Relaxed structures: P42/mnm RuO2(100) on P4/mmm NbRu(101)

1 cell of RuO2(100) on 1 of NbRu(101), with [001] along [010]; the film is strained by +2.0% and −2.3% in the plane and −0.6% along its normal. The learned potential PET-MAD placed the film on the substrate, for up to three pairs of terminations. DFT then relaxed up to 6 Å on each side of the interface, with the rest of the substrate held and the rest of the film rigid, and the same atoms of each slab alone.

The slab of P4/mmm NbRu(101) alone (6 Nb and 6 Ru atoms), relaxed in r2SCAN+rVV10:
12
Lattice="3.0387 0 0 0 4.559 0 0 0 25.6" pbc="T T F"
Nb 0.001 3.106 7.116
Ru 1.526 0.832 7.349
Ru 1.518 3.11 9.332
Nb 0.002 0.823 9.419
Ru 1.519 0.763 11.664
Nb 0 3.042 11.664
Ru 1.52 3.034 13.771
Nb 0 0.682 14.016
Nb 0.01 2.487 16.15
Ru 1.526 0.172 16.325
Ru 1.528 2.483 18.253
Nb 0.007 0.213 18.493

The strained slab of P42/mnm RuO2(100) alone (12 O and 6 Ru atoms), relaxed in r2SCAN+rVV10:
18
Lattice="3.0387 0 0 0 4.559 0 0 0 26.88" pbc="T T F"
O 1.542 3.199 6.878
Ru 0.022 2.701 7.875
O 1.541 1.717 8.742
O 0.022 4.039 9.194
Ru 1.541 0.351 10.107
O 0.022 1.233 11.009
O 1.541 3.509 11.426
Ru 0.022 2.653 12.339
O 1.541 1.808 13.268
O 0.021 4.094 13.603
Ru 1.54 0.348 14.55
O 0.022 1.195 15.464
O 1.542 3.476 15.864
Ru 0.023 2.618 16.778
O 1.542 1.767 17.706
O 0.022 4.006 18.14
Ru 1.541 0.42 19.011
O 0.019 0.944 20
